Relaxed structures: Pnma Cr3C(010) on I4/mcm Mo5Ge3(110)

3 cells of Cr3C(010) on 2 of Mo5Ge3(110), with [100] along [001]; the film is strained by +3.7% and −4.5% in the plane and +0.1% along its normal. The learned potential PET-MAD placed the film on the substrate, for up to three pairs of terminations. DFT then relaxed up to 6 Å on each side of the interface, with the rest of the substrate held and the rest of the film rigid, and the same atoms of each slab alone.

The interface (24 C, 72 Cr, 24 Ge and 40 Mo atoms), relaxed in r2SCAN+rVV10:
160
Lattice="4.953 0 0 0 13.904 0 0 0 40.32" pbc="T T F"
Ge 1.234 -0.001 7.152
Ge 3.71 0.004 7.157
Ge 1.233 6.956 7.157
Ge 3.71 6.951 7.152
Ge 0.006 3.475 8.119
Ge 2.482 10.427 8.119
Mo 2.476 2.094 8.273
Mo 2.477 4.859 8.273
Mo 0 9.046 8.273
Mo 0.001 11.811 8.273
Mo 4.951 1.11 9.256
Mo 0.002 5.843 9.261
Mo 2.475 8.062 9.256
Mo 2.478 12.795 9.261
Ge 2.473 1.118 10.619
Mo 1.224 3.477 10.595
Mo 3.725 3.475 10.594
Ge 2.478 5.837 10.619
Ge 4.95 8.07 10.619
Mo 1.249 10.427 10.594
Mo 3.701 10.429 10.595
Ge 0.001 12.789 10.619
Mo 4.951 1.07 11.972
Mo 0 5.882 11.97
Mo 2.475 8.022 11.972
Mo 2.476 12.834 11.97
Ge 0 3.476 12.932
Ge 2.477 10.428 12.932
Mo 2.477 2.135 13.013
Mo 2.477 4.817 13.013
Mo 0 9.087 13.013
Mo 0 11.769 13.013
Ge 1.238 0 14.073
Ge 3.715 0 14.073
Ge 1.238 6.952 14.073
Ge 3.715 6.952 14.073
Mo 0.004 2.149 15.121
Mo 2.472 9.056 15.13
Mo 2.477 11.773 15.126
Ge 2.469 3.477 15.212
Mo 4.944 4.834 15.151
Ge 4.937 10.389 15.204
Mo 2.486 1.065 16.172
Mo 2.464 5.884 16.165
Mo 0.008 7.994 16.222
Mo 0 12.78 16.175
Ge 0.055 1.03 17.447
Ge 2.49 8.108 17.518
Mo 3.688 10.437 17.528
Mo 1.228 10.473 17.506
Ge 2.521 12.803 17.506
Mo 1.237 3.431 17.558
Mo 3.7 3.425 17.553
Ge 0.003 5.765 17.606
Mo 2.463 5.942 18.839
Mo 2.586 0.989 19.044
Mo 0.075 7.814 19.11
Mo 4.9 13.058 19.238
Mo 0.013 2.079 19.72
Ge 4.923 10.359 19.777
Mo 2.527 8.955 19.939
Mo 2.244 12.091 19.923
Ge 2.277 3.552 20.018
Mo 4.711 4.801 20.147
Cr 1.693 6.02 21.077
Cr 1.399 0.846 21.317
Cr 3.905 6.986 21.334
Cr 3.667 2.234 21.611
Cr 3.794 11.395 21.631
Cr 1.36 10.203 21.727
Cr 3.506 13.738 21.948
Cr 0.935 12.638 22.149
Cr 0.969 3.418 22.186
Cr 1.002 7.975 22.185
Cr 3.343 4.411 22.288
Cr 3.529 9.071 22.308
Cr 0.178 5.743 23.272
C 1.893 0.058 23.385
Cr 0.173 1.144 23.402
C 4.343 12.355 23.45
Cr 2.603 1.93 23.544
C 4.341 3.022 23.492
Cr 2.662 6.587 23.456
C 4.38 7.584 23.482
C 1.845 4.754 23.57
C 1.883 9.351 23.554
Cr 0.179 10.475 23.604
Cr 2.634 11.269 23.582
Cr 0.915 3.435 24.7
Cr 3.437 4.322 24.747
Cr 0.957 8.023 24.712
Cr 3.433 8.91 24.718
Cr 0.929 12.756 24.7
Cr 3.408 13.581 24.652
Cr 1.629 1.111 25.536
Cr 4.116 1.963 25.507
Cr 1.629 5.738 25.51
Cr 4.112 6.61 25.498
Cr 1.636 10.384 25.542
Cr 4.098 11.27 25.553
C 3.19 0.66 26.77
C 0.686 2.395 26.767
Cr 2.37 3.47 26.765
Cr 4.876 4.283 26.767
C 3.19 5.295 26.77
C 0.686 7.03 26.767
Cr 2.37 8.104 26.765
Cr 4.876 8.918 26.767
C 3.19 9.93 26.77
C 0.686 11.665 26.767
Cr 2.37 12.739 26.765
Cr 4.876 13.553 26.767
Cr 1.656 1.112 28.025
Cr 4.096 1.985 28.03
Cr 1.656 5.747 28.025
Cr 4.096 6.619 28.03
Cr 1.656 10.382 28.025
Cr 4.096 11.254 28.03
Cr 0.967 3.38 28.792
Cr 3.402 4.249 28.792
Cr 0.967 8.015 28.792
Cr 3.402 8.884 28.792
Cr 0.967 12.649 28.792
Cr 3.402 13.518 28.792
C 1.87 0.084 30.042
C 4.355 2.941 30.033
C 1.87 4.718 30.042
C 4.355 7.576 30.033
C 1.87 9.353 30.042
C 4.355 12.211 30.033
Cr 0.194 1.115 30.078
Cr 2.679 1.898 30.098
Cr 0.194 5.75 30.078
Cr 2.679 6.532 30.098
Cr 0.194 10.384 30.078
Cr 2.679 11.167 30.098
Cr 0.936 3.409 31.265
Cr 3.41 4.235 31.268
Cr 0.936 8.043 31.265
Cr 3.41 8.87 31.268
Cr 0.936 12.678 31.265
Cr 3.41 13.505 31.268
Cr 1.602 1.06 32.208
Cr 4.081 1.955 32.204
Cr 1.602 5.694 32.208
Cr 4.081 6.59 32.204
Cr 1.602 10.329 32.208
Cr 4.081 11.224 32.204
C 3.211 0.519 33.147
C 0.735 2.495 33.147
C 3.211 5.153 33.147
C 0.735 7.13 33.147
C 3.211 9.788 33.147
C 0.735 11.764 33.147
Cr 2.467 3.361 33.195
Cr 4.942 4.288 33.191
Cr 2.467 7.996 33.195
Cr 4.942 8.922 33.191
Cr 2.467 12.63 33.195
Cr 4.942 13.557 33.191

The strained slab of Pnma Cr3C(010) alone (24 C and 72 Cr atoms), relaxed in r2SCAN+rVV10:
96
Lattice="4.953 0 0 0 13.904 0 0 0 25.6" pbc="T T F"
Cr 1.388 0.813 6.956
Cr 3.867 2.206 6.955
Cr 1.388 5.448 6.956
Cr 3.867 6.84 6.955
Cr 1.388 10.083 6.956
Cr 3.867 11.475 6.955
Cr 0.941 3.297 7.614
Cr 3.42 4.363 7.613
Cr 0.941 7.931 7.614
Cr 3.42 8.998 7.613
Cr 0.941 12.566 7.614
Cr 3.42 13.633 7.613
Cr 0.165 1.105 8.835
Cr 2.641 1.919 8.828
Cr 0.165 5.74 8.835
Cr 2.641 6.554 8.828
Cr 0.165 10.375 8.835
Cr 2.641 11.189 8.828
C 1.851 0.044 8.903
C 4.328 2.978 8.905
C 1.851 4.679 8.903
C 4.328 7.613 8.905
C 1.851 9.313 8.903
C 4.328 12.248 8.905
Cr 0.913 3.387 10.104
Cr 3.391 4.274 10.101
Cr 0.913 8.022 10.104
Cr 3.391 8.909 10.101
Cr 0.913 12.656 10.104
Cr 3.391 13.543 10.101
Cr 1.609 1.081 10.922
Cr 4.072 1.952 10.921
Cr 1.609 5.716 10.922
Cr 4.072 6.587 10.921
Cr 1.609 10.35 10.922
Cr 4.072 11.222 10.921
C 3.163 0.626 12.164
C 0.659 2.361 12.161
Cr 2.343 3.435 12.16
Cr 4.849 4.249 12.161
C 3.163 5.261 12.164
C 0.659 6.996 12.161
Cr 2.343 8.07 12.16
Cr 4.849 8.883 12.161
C 3.163 9.895 12.164
C 0.659 11.63 12.161
Cr 2.343 12.704 12.16
Cr 4.849 13.518 12.161
Cr 1.629 1.078 13.419
Cr 4.069 1.95 13.424
Cr 1.629 5.713 13.419
Cr 4.069 6.585 13.424
Cr 1.629 10.347 13.419
Cr 4.069 11.22 13.424
Cr 0.94 3.345 14.186
Cr 3.375 4.215 14.186
Cr 0.94 7.98 14.186
Cr 3.375 8.849 14.186
Cr 0.94 12.615 14.186
Cr 3.375 13.484 14.186
C 1.843 0.049 15.436
C 4.328 2.907 15.427
C 1.843 4.684 15.436
C 4.328 7.542 15.427
C 1.843 9.319 15.436
C 4.328 12.176 15.427
Cr 0.166 1.08 15.473
Cr 2.652 1.863 15.492
Cr 0.166 5.715 15.473
Cr 2.652 6.498 15.492
Cr 0.166 10.35 15.473
Cr 2.652 11.132 15.492
Cr 0.909 3.374 16.66
Cr 3.383 4.201 16.662
Cr 0.909 8.009 16.66
Cr 3.383 8.835 16.662
Cr 0.909 12.643 16.66
Cr 3.383 13.47 16.662
Cr 1.574 1.025 17.602
Cr 4.054 1.92 17.599
Cr 1.574 5.66 17.602
Cr 4.054 6.555 17.599
Cr 1.574 10.295 17.602
Cr 4.054 11.19 17.599
C 3.184 0.484 18.541
C 0.708 2.46 18.541
C 3.184 5.119 18.541
C 0.708 7.095 18.541
C 3.184 9.754 18.541
C 0.708 11.73 18.541
Cr 2.44 3.327 18.589
Cr 4.915 4.253 18.586
Cr 2.44 7.961 18.589
Cr 4.915 8.888 18.586
Cr 2.44 12.596 18.589
Cr 4.915 13.523 18.586

The interface (24 C, 72 Cr, 24 Ge and 40 Mo atoms), relaxed in r2SCAN+rVV10:
160
Lattice="4.953 0 0 0 13.904 0 0 0 40.32" pbc="T T F"
Ge 3.707 0 7.029
Ge 1.23 6.952 7.029
Ge 0.009 3.472 7.795
Ge 2.486 10.424 7.795
Mo 2.499 2.094 8.04
Mo 2.456 4.859 8.043
Mo 0.022 9.046 8.04
Mo 4.932 11.812 8.043
Mo 0.116 1.089 8.956
Mo 4.838 5.86 8.964
Mo 2.593 8.041 8.956
Mo 2.361 12.812 8.964
Mo 1.221 3.487 10.29
Mo 3.731 3.465 10.287
Mo 1.254 10.416 10.287
Mo 3.698 10.439 10.29
Ge 2.513 1.117 10.352
Ge 2.438 5.838 10.352
Ge 0.037 8.069 10.352
Ge 4.915 12.79 10.352
Mo 0.002 1.069 11.674
Mo 4.948 5.884 11.673
Mo 2.479 8.021 11.674
Mo 2.471 12.836 11.673
Ge 0 3.476 12.644
Ge 2.477 10.428 12.644
Mo 2.477 2.135 12.725
Mo 2.477 4.817 12.725
Mo 0 9.087 12.725
Mo 0 11.769 12.725
Ge 1.238 0 13.784
Ge 3.715 0 13.784
Ge 1.238 6.952 13.784
Ge 3.715 6.952 13.784
Mo 0 2.135 14.843
Mo 0 4.817 14.843
Mo 2.477 9.087 14.843
Mo 2.477 11.769 14.843
Ge 2.477 3.476 14.925
Ge 0 10.428 14.925
Mo 2.491 1.075 15.858
Mo 2.472 5.893 15.92
Mo 4.938 8.022 15.925
Mo 0.01 12.838 15.882
Ge 2.514 12.78 17.178
Ge 0.049 1.128 17.255
Mo 1.243 3.473 17.276
Mo 3.723 3.478 17.259
Ge 4.933 5.843 17.27
Ge 2.451 8.089 17.279
Mo 1.212 10.466 17.276
Mo 3.72 10.454 17.3
Mo 2.551 1.044 18.488
Mo 2.427 5.83 18.608
Mo 4.951 8.107 18.619
Mo 4.947 12.892 18.696
Mo 2.376 11.867 19.544
Mo 0.217 4.796 19.622
Mo 2.351 9.24 19.611
Mo 4.816 2.063 19.704
Ge 2.465 3.334 19.675
Ge 4.78 10.5 19.909
Ge 3.849 6.784 20.509
Ge 1.563 0.312 20.618
Cr 3.829 13.378 21.021
Cr 1.201 7.548 21.257
Cr 0.916 12.119 21.57
Cr 0.897 3.084 21.706
Cr 3.36 4.349 21.682
Cr 3.6 8.867 21.674
Cr 3.071 11.114 22.226
Cr 3.002 1.815 22.266
Cr 0.488 5.49 22.327
Cr 0.619 9.943 22.337
Cr 0.283 0.865 22.455
Cr 2.834 6.419 22.572
Cr 2.183 13.334 23.429
Cr 4.651 12.518 23.549
C 1.393 2.147 23.596
Cr 4.634 3.259 23.619
Cr 2.162 4.02 23.638
Cr 4.652 7.844 23.616
Cr 2.19 8.684 23.561
C 3.911 9.739 23.607
C 1.438 11.464 23.56
C 3.875 5.1 23.673
C 3.831 0.437 23.758
C 1.353 6.881 23.756
Cr 2.918 1.77 24.832
Cr 0.5 10.188 24.81
Cr 2.972 11.04 24.777
Cr 0.481 0.885 24.894
Cr 0.458 5.53 24.874
Cr 2.946 6.405 24.932
Cr 3.649 8.734 25.648
Cr 1.192 12.505 25.628
Cr 3.621 13.353 25.64
Cr 1.155 3.225 25.667
Cr 3.624 4.088 25.672
Cr 1.167 7.871 25.677
Cr 1.897 0.945 26.903
Cr 4.403 1.759 26.904
C 2.718 2.771 26.907
C 0.214 4.506 26.904
Cr 1.897 5.58 26.903
Cr 4.403 6.393 26.904
C 2.718 7.405 26.907
C 0.214 9.14 26.904
Cr 1.897 10.215 26.903
Cr 4.403 11.028 26.904
C 2.718 12.04 26.907
C 0.214 13.775 26.904
Cr 1.183 3.223 28.162
Cr 3.624 4.095 28.167
Cr 1.183 7.857 28.162
Cr 3.624 8.73 28.167
Cr 1.183 12.492 28.162
Cr 3.624 13.364 28.167
Cr 0.495 0.856 28.929
Cr 2.929 1.725 28.929
Cr 0.495 5.49 28.929
Cr 2.929 6.359 28.929
Cr 0.495 10.125 28.929
Cr 2.929 10.994 28.929
C 3.882 0.417 30.17
C 1.397 2.194 30.179
Cr 4.674 3.225 30.215
Cr 2.206 4.008 30.235
C 3.882 5.052 30.17
C 1.397 6.829 30.179
Cr 4.674 7.86 30.215
Cr 2.206 8.643 30.235
C 3.882 9.686 30.17
C 1.397 11.463 30.179
Cr 4.674 12.495 30.215
Cr 2.206 13.277 30.235
Cr 0.464 0.884 31.403
Cr 2.937 1.711 31.405
Cr 0.464 5.519 31.403
Cr 2.937 6.346 31.405
Cr 0.464 10.154 31.403
Cr 2.937 10.98 31.405
Cr 1.129 3.17 32.345
Cr 3.608 4.065 32.342
Cr 1.129 7.805 32.345
Cr 3.608 8.7 32.342
Cr 1.129 12.439 32.345
Cr 3.608 13.335 32.342
Cr 1.995 0.837 33.332
Cr 4.469 1.763 33.329
C 2.739 2.629 33.284
C 0.262 4.605 33.284
Cr 1.995 5.471 33.332
Cr 4.469 6.398 33.329
C 2.739 7.264 33.284
C 0.262 9.24 33.284
Cr 1.995 10.106 33.332
Cr 4.469 11.033 33.329
C 2.739 11.898 33.284
C 0.262 13.874 33.284

The interface (24 C, 72 Cr, 24 Ge and 40 Mo atoms), relaxed in r2SCAN+rVV10:
160
Lattice="4.953 0 0 0 13.904 0 0 0 40.32" pbc="T T F"
Ge 1.234 -0.001 7.052
Ge 3.71 0.004 7.057
Ge 1.233 6.956 7.057
Ge 3.71 6.951 7.052
Ge 0.006 3.475 8.018
Ge 2.482 10.427 8.018
Mo 2.476 2.094 8.173
Mo 2.477 4.859 8.173
Mo 0 9.046 8.173
Mo 0.001 11.811 8.173
Mo 4.951 1.11 9.155
Mo 0.002 5.843 9.161
Mo 2.475 8.062 9.155
Mo 2.478 12.795 9.161
Ge 2.473 1.118 10.519
Mo 1.224 3.477 10.495
Mo 3.725 3.475 10.493
Ge 2.478 5.837 10.518
Ge 4.95 8.07 10.519
Mo 1.249 10.427 10.493
Mo 3.701 10.429 10.495
Ge 0.001 12.789 10.518
Mo 4.951 1.07 11.871
Mo 0 5.882 11.87
Mo 2.475 8.022 11.871
Mo 2.476 12.834 11.87
Ge 0 3.476 12.832
Ge 2.477 10.428 12.832
Mo 2.477 2.135 12.913
Mo 2.477 4.817 12.913
Mo 0 9.087 12.913
Mo 0 11.769 12.913
Ge 1.238 0 13.972
Ge 3.715 0 13.972
Ge 1.238 6.952 13.972
Ge 3.715 6.952 13.972
Mo 4.939 2.113 15.032
Mo 2.498 9.051 15.049
Mo 2.485 11.81 15.017
Ge 2.46 3.499 15.105
Mo 4.945 4.821 15.054
Ge 0.028 10.453 15.064
Mo 2.473 1.07 16.048
Mo 2.456 5.922 16.126
Mo 0.019 8.092 16.093
Mo 0.016 12.839 16.072
Mo 1.293 10.398 17.336
Mo 3.722 10.483 17.32
Mo 1.244 3.464 17.434
Mo 3.711 3.477 17.416
Ge 0.004 5.944 17.42
Ge 2.474 12.779 17.42
Ge 0.004 1.125 17.454
Ge 2.581 8.104 17.555
Mo 2.464 1.001 18.786
Mo 2.469 5.863 18.873
Mo 0.1 13.011 19.023
Ge 0.053 10.413 19.515
Mo 0.024 4.611 19.587
Mo 4.69 7.414 19.67
Mo 2.582 11.853 19.831
Mo 4.78 2.047 19.904
Ge 2.364 3.348 19.972
Mo 2.038 8.495 20.103
Cr 3.799 -0.001 21.131
Cr 1.476 0.738 21.087
Cr 1.328 5.847 21.309
Cr 3.694 5.165 21.434
Cr 3.888 9.612 21.407
Cr 1.434 10.522 21.486
Cr 0.73 3.267 22.108
C 4.832 1.449 22.237
Cr 3.158 2.596 22.3
Cr 3.217 7.354 22.269
Cr 0.677 8.016 22.346
Cr 0.694 12.717 22.307
Cr 3.197 11.94 22.456
C 2.285 4.409 22.643
C 2.327 9.096 22.579
C 2.377 13.723 22.628
C 4.821 6.239 22.657
C 4.821 10.91 22.664
Cr 1.405 1.168 23.61
Cr 3.954 0.299 23.694
Cr 1.465 5.826 23.749
Cr 3.937 4.801 23.75
Cr 3.917 9.525 23.784
Cr 1.458 10.451 23.826
Cr 4.599 2.613 24.468
Cr 2.091 3.444 24.456
Cr 4.593 7.23 24.491
Cr 2.122 8.099 24.48
Cr 4.608 11.897 24.526
Cr 2.107 12.76 24.504
Cr 0.39 0.346 25.725
Cr 2.882 1.138 25.722
C 1.18 2.176 25.745
Cr 0.397 4.945 25.75
Cr 2.887 5.733 25.746
C 3.634 3.856 25.754
C 1.183 6.806 25.762
C 3.647 8.514 25.776
Cr 0.405 9.573 25.773
Cr 2.897 10.394 25.787
C 1.19 11.447 25.782
C 3.643 13.177 25.763
Cr 4.606 2.613 27.017
Cr 2.094 3.485 27.022
Cr 4.606 7.248 27.017
Cr 2.094 8.12 27.022
Cr 4.606 11.882 27.017
Cr 2.094 12.755 27.022
Cr 3.918 0.246 27.784
Cr 1.4 1.115 27.783
Cr 3.918 4.881 27.784
Cr 1.4 5.75 27.783
Cr 3.918 9.515 27.784
Cr 1.4 10.384 27.783
Cr 3.146 2.593 29.016
Cr 0.679 3.413 29.04
C 2.365 4.458 29.044
Cr 3.146 7.227 29.016
Cr 0.679 8.048 29.04
C 2.365 9.093 29.044
Cr 3.146 11.862 29.016
Cr 0.679 12.682 29.04
C 2.365 13.728 29.044
C 4.833 1.561 29.059
C 4.833 6.195 29.059
C 4.833 10.83 29.059
Cr 3.901 0.229 30.291
Cr 1.423 1.136 30.294
Cr 3.901 4.864 30.291
Cr 1.423 5.771 30.294
Cr 3.901 9.498 30.291
Cr 1.423 10.405 30.294
Cr 4.545 2.546 31.095
Cr 2.074 3.457 31.097
Cr 4.545 7.181 31.095
Cr 2.074 8.091 31.097
Cr 4.545 11.815 31.095
Cr 2.074 12.726 31.097
C 1.178 2.05 32.288
C 3.652 3.947 32.298
C 1.178 6.685 32.288
C 3.652 8.582 32.298
C 1.178 11.319 32.288
C 3.652 13.216 32.298
Cr 0.387 0.264 32.399
Cr 2.869 1.105 32.398
Cr 0.387 4.898 32.399
Cr 2.869 5.74 32.398
Cr 0.387 9.533 32.399
Cr 2.869 10.375 32.398
Cr 4.471 2.483 33.305
Cr 1.987 3.515 33.301
Cr 4.471 7.118 33.305
Cr 1.987 8.149 33.301
Cr 4.471 11.753 33.305
Cr 1.987 12.784 33.301

The strained slab of Pnma Cr3C(010) alone (24 C and 72 Cr atoms), relaxed in r2SCAN+rVV10:
96
Lattice="4.953 0 0 0 13.904 0 0 0 25.6" pbc="T T F"
Cr 3.949 0.289 6.814
Cr 1.469 1.181 6.811
Cr 3.945 4.926 6.814
Cr 1.466 5.811 6.812
Cr 3.946 9.562 6.815
Cr 1.465 10.446 6.812
Cr 3.123 2.612 7.766
Cr 0.648 3.488 7.767
Cr 3.124 7.248 7.767
Cr 0.648 8.123 7.768
Cr 3.124 11.884 7.767
Cr 0.647 12.76 7.766
C 4.829 1.672 7.91
C 2.352 4.429 7.906
C 4.829 6.307 7.91
C 2.352 9.064 7.904
C 4.829 10.943 7.911
C 2.352 13.7 7.904
Cr 3.918 0.278 9.116
Cr 1.447 1.191 9.117
Cr 3.918 4.912 9.116
Cr 1.447 5.825 9.116
Cr 3.918 9.548 9.116
Cr 1.447 10.46 9.116
Cr 4.598 2.595 9.888
Cr 2.124 3.504 9.891
Cr 4.598 7.23 9.888
Cr 2.124 8.139 9.891
Cr 4.598 11.864 9.889
Cr 2.123 12.774 9.89
Cr 0.397 0.329 11.149
C 1.187 2.195 11.148
Cr 0.397 4.964 11.15
C 1.187 6.83 11.148
Cr 0.397 9.599 11.149
C 1.187 11.465 11.148
Cr 2.885 1.134 11.166
C 3.653 3.889 11.162
Cr 2.885 5.769 11.165
C 3.653 8.524 11.162
Cr 2.885 10.403 11.165
C 3.653 13.158 11.162
Cr 4.613 2.62 12.417
Cr 2.101 3.493 12.422
Cr 4.613 7.255 12.417
Cr 2.101 8.127 12.422
Cr 4.613 11.89 12.417
Cr 2.101 12.762 12.422
Cr 3.925 0.253 13.184
Cr 1.407 1.122 13.184
Cr 3.925 4.888 13.184
Cr 1.407 5.757 13.184
Cr 3.925 9.523 13.184
Cr 1.407 10.392 13.184
Cr 3.152 2.6 14.416
Cr 0.685 3.42 14.44
C 2.371 4.465 14.445
Cr 3.152 7.235 14.416
Cr 0.685 8.055 14.44
C 2.371 9.1 14.445
Cr 3.152 11.869 14.416
Cr 0.685 12.69 14.44
C 2.371 13.735 14.445
C 4.84 1.568 14.459
C 4.84 6.203 14.459
C 4.84 10.837 14.459
Cr 3.908 0.236 15.692
Cr 1.429 1.143 15.694
Cr 3.908 4.871 15.692
Cr 1.429 5.778 15.694
Cr 3.908 9.506 15.692
Cr 1.429 10.412 15.694
Cr 4.552 2.553 16.495
Cr 2.081 3.464 16.497
Cr 4.552 7.188 16.495
Cr 2.081 8.099 16.497
Cr 4.552 11.823 16.495
Cr 2.081 12.733 16.497
C 1.184 2.057 17.688
C 3.658 3.954 17.698
C 1.184 6.692 17.688
C 3.658 8.589 17.698
C 1.184 11.326 17.688
C 3.658 13.224 17.698
Cr 0.393 0.271 17.799
Cr 2.875 1.113 17.799
Cr 0.393 4.906 17.799
Cr 2.875 5.747 17.799
Cr 0.393 9.54 17.799
Cr 2.875 10.382 17.799
Cr 4.477 2.491 18.705
Cr 1.993 3.522 18.702
Cr 4.477 7.125 18.705
Cr 1.993 8.157 18.702
Cr 4.477 11.76 18.705
Cr 1.993 12.791 18.702
